Relaxed structures: TaS2

The amount of N in a sheet of TaS2 was varied, by putting it in place of one S atom in cells of 36, 21 and 12 atoms. In each cell the atoms and the in-plane lattice relaxed.

N substituting for S in a sheet of TaS2, 4.17% N, relaxed in r2SCAN (our DFT code):
36
Lattice="0 -11.7293 0 10.1579 5.8647 0 0 0 16.0968" pbc="T T F"
S 0 -3.875 6.404
S 1.662 -0.995 6.404
S 8.495 4.87 6.404
S 0 -9.755 6.612
S 3.311 -9.8 6.589
S 5.139 -6.895 6.589
S 1.709 -6.764 6.589
S 3.403 -3.92 6.612
S 6.847 -3.935 6.589
S 5.019 -1.03 6.589
S 8.449 -0.9 6.589
S 6.755 1.945 6.612
Ta 1.618 -8.601 8.065
Ta 7.015 -6.005 8.088
Ta 3.593 -5.898 8.065
Ta 0 -5.584 8.088
Ta 5.212 -3.095 8.065
Ta 1.59 -2.873 8.069
Ta 8.54 -2.736 8.065
Ta 0 -0.118 8.069
Ta 3.143 -0.14 8.088
Ta 6.565 -0.033 8.065
Ta 4.946 2.77 8.065
Ta 8.568 2.992 8.069
N 0 -1.955 8.862
S 1.621 -10.755 9.564
S 3.386 -7.82 9.602
S 0 -7.672 9.613
S 5.206 -4.961 9.613
S 8.537 -4.89 9.564
S 1.726 -4.824 9.564
S 3.347 -2.015 9.564
S 6.772 -1.955 9.602
S 4.951 0.904 9.613
S 8.432 1.041 9.564
S 6.811 3.849 9.564

N substituting for S in a sheet of TaS2, 4.17% N, relaxed in PBEsol (our DFT code):
36
Lattice="0 -11.5099 0 9.9679 5.7549 0 0 0 16.0968" pbc="T T F"
S 0 -3.825 6.42
S 1.651 -0.965 6.42
S 8.317 4.79 6.42
S 0 -9.58 6.574
S 3.268 -9.603 6.555
S 5.021 -6.756 6.555
S 1.679 -6.661 6.555
S 3.333 -3.842 6.574
S 6.7 -3.848 6.555
S 4.947 -1.001 6.555
S 8.289 -0.906 6.555
S 6.635 1.912 6.574
Ta 1.616 -8.483 8.073
Ta 3.475 -5.791 8.073
Ta 6.79 -5.838 8.07
Ta 0 -5.588 8.07
Ta 5.091 -2.991 8.073
Ta 1.586 -2.834 8.071
Ta 8.351 -2.728 8.073
Ta 0 -0.087 8.071
Ta 3.178 -0.083 8.07
Ta 6.493 -0.036 8.073
Ta 4.877 2.764 8.073
Ta 8.382 2.921 8.071
N 0 -1.918 8.875
S 1.607 -10.554 9.583
S 3.323 -7.673 9.641
S 0 -7.565 9.637
S 5.078 -4.85 9.637
S 8.361 -4.799 9.583
S 1.686 -4.747 9.583
S 3.292 -1.964 9.583
S 6.645 -1.918 9.641
S 4.89 0.905 9.637
S 8.282 1.008 9.583
S 6.676 3.791 9.583

N substituting for S in a sheet of TaS2, 4.17% N, relaxed in HSE06 (our DFT code):
36
Lattice="0 -11.6808 0 10.1159 5.8404 0 0 0 16.0968" pbc="T T F"
S 0 -3.845 6.394
S 1.644 -0.998 6.394
S 8.472 4.843 6.394
S 3.282 -9.765 6.587
S 0 -9.714 6.613
S 5.13 -6.876 6.587
S 1.704 -6.72 6.587
S 3.39 -3.904 6.613
S 6.834 -3.924 6.587
S 4.986 -1.036 6.587
S 8.412 -0.88 6.587
S 6.726 1.937 6.613
Ta 1.587 -8.54 8.061
Ta 7.021 -6 8.095
Ta 3.612 -5.865 8.061
Ta 0 -5.521 8.095
Ta 5.199 -3.116 8.061
Ta 1.578 -2.858 8.072
Ta 8.528 -2.7 8.061
Ta 3.095 -0.16 8.095
Ta 0 -0.124 8.072
Ta 6.504 -0.025 8.061
Ta 4.916 2.725 8.061
Ta 8.538 2.982 8.072
N 0 -1.947 8.879
S 1.612 -10.703 9.569
S 3.372 -7.787 9.589
S 0 -7.619 9.622
S 5.203 -4.951 9.622
S 8.504 -4.862 9.569
S 1.727 -4.805 9.569
S 3.339 -2.014 9.569
S 6.744 -1.947 9.589
S 4.912 0.889 9.622
S 8.389 1.035 9.569
S 6.777 3.827 9.569

N substituting for S in a sheet of TaS2, 7.14% N, relaxed in r2SCAN (our DFT code):
21
Lattice="1.6907 -8.7849 0 6.7627 5.8566 0 0 0 16.0968" pbc="T T F"
S 6.797 -3.918 6.43
S 1.662 -0.999 6.43
S 6.757 1.988 6.43
S 1.663 -6.828 6.649
S 3.399 -3.882 6.649
S 3.392 1.926 6.649
S 5.072 -0.976 6.665
Ta 3.381 -5.857 7.974
Ta 5.359 -2.998 8.098
Ta 1.577 -2.856 8.116
Ta 3.177 -0.214 8.098
Ta 6.68 0.284 8.098
Ta 5.191 2.991 8.116
Ta 6.757 5.722 8.116
N 6.763 3.904 8.941
S 5.094 -4.923 9.579
S 1.717 -4.841 9.579
S 3.386 -2.019 9.608
S 6.818 -1.914 9.608
S 1.643 0.979 9.579
S 5.012 1.005 9.608

N substituting for S in a sheet of TaS2, 7.14% N, relaxed in PBEsol (our DFT code):
21
Lattice="1.6598 -8.6247 0 6.6393 5.7498 0 0 0 16.0968" pbc="T T F"
S 6.658 -3.832 6.435
S 1.651 -0.975 6.435
S 6.629 1.932 6.435
S 1.643 -6.716 6.624
S 3.321 -3.814 6.624
S 4.979 -0.958 6.576
S 3.335 1.906 6.624
Ta 3.32 -5.75 8.038
Ta 5.188 -2.898 8.085
Ta 1.553 -2.849 8.105
Ta 3.195 -0.169 8.085
Ta 0.031 -0.105 8.105
Ta 6.555 0.193 8.085
Ta 5.055 2.954 8.105
N 6.639 3.833 8.95
S 1.665 -4.756 9.617
S 5.007 -4.814 9.617
S 3.323 -1.976 9.618
S 6.689 -1.884 9.618
S 1.626 0.945 9.617
S 4.926 0.985 9.618

N substituting for S in a sheet of TaS2, 7.14% N, relaxed in HSE06 (our DFT code):
21
Lattice="1.6843 -8.7519 0 6.7372 5.8346 0 0 0 16.0968" pbc="T T F"
S 6.781 -3.907 6.423
S 1.647 -1.002 6.423
S 6.73 1.992 6.423
S 1.651 -6.796 6.646
S 3.395 -3.866 6.646
S 3.376 1.91 6.646
S 5.053 -0.972 6.675
Ta 3.369 -5.835 7.962
Ta 5.36 -2.999 8.097
Ta 1.573 -2.834 8.12
Ta 3.145 -0.225 8.097
Ta 6.654 0.306 8.097
Ta 5.18 2.972 8.12
Ta 6.721 5.697 8.12
N 6.737 3.89 8.954
S 5.066 -4.904 9.579
S 1.714 -4.829 9.579
S 3.381 -2.016 9.611
S 6.793 -1.899 9.611
S 1.641 0.982 9.579
S 4.985 0.998 9.611

N substituting for S in a sheet of TaS2, 12.5% N, relaxed in r2SCAN (our DFT code):
12
Lattice="-6.7068 0 0 3.3534 -5.8083 0 0 0 16.0968" pbc="T T F"
S 0 -3.883 6.535
S -5.021 -0.963 6.535
S -1.686 -0.963 6.535
S -3.353 -3.872 6.66
Ta -1.587 -2.853 8.136
Ta 1.587 -2.853 8.136
Ta 0 -0.103 8.136
Ta -3.353 0 8.085
N 0 -1.936 8.959
S -1.686 -4.835 9.621
S 1.686 -4.835 9.621
S -3.353 -1.947 9.621

N substituting for S in a sheet of TaS2, 12.5% N, relaxed in PBEsol (our DFT code):
12
Lattice="-6.6066 0 0 3.3033 -5.7215 0 0 0 16.0968" pbc="T T F"
S 0 -3.823 6.519
S -4.948 -0.949 6.519
S -1.659 -0.949 6.519
S -3.303 -3.814 6.635
Ta -1.571 -2.814 8.133
Ta 1.571 -2.814 8.133
Ta 0 -0.093 8.133
Ta -3.303 0 8.085
N 0 -1.907 8.988
S -1.66 -4.763 9.639
S 1.66 -4.763 9.639
S -3.303 -1.917 9.639

N substituting for S in a sheet of TaS2, 12.5% N, relaxed in LDA (VASP):
12
Lattice="-6.5676 0 0 3.2838 -5.6877 0 0 0 16.0968" pbc="T T F"
S 0 -3.799 6.522
S -4.919 -0.944 6.522
S -1.648 -0.944 6.522
S -3.284 -3.792 6.636
Ta -1.565 -2.799 8.134
Ta 1.565 -2.799 8.134
Ta 0 -0.089 8.134
Ta -3.284 0 8.083
N 0 -1.896 8.987
S -1.65 -4.735 9.636
S 1.65 -4.735 9.636
S -3.284 -1.905 9.636

N substituting for S in a sheet of TaS2, 12.5% N, relaxed in HSE06 (our DFT code):
12
Lattice="-6.6701 0 0 3.335 -5.7765 0 0 0 16.0968" pbc="T T F"
S 0 -3.859 6.53
S -4.996 -0.959 6.53
S -1.674 -0.959 6.53
S -3.335 -3.851 6.656
Ta -1.58 -2.838 8.136
Ta 1.58 -2.838 8.136
Ta 0 -0.101 8.136
Ta -3.335 0 8.082
N 0 -1.925 8.962
S -1.676 -4.809 9.627
S 1.676 -4.809 9.627
S -3.335 -1.936 9.627
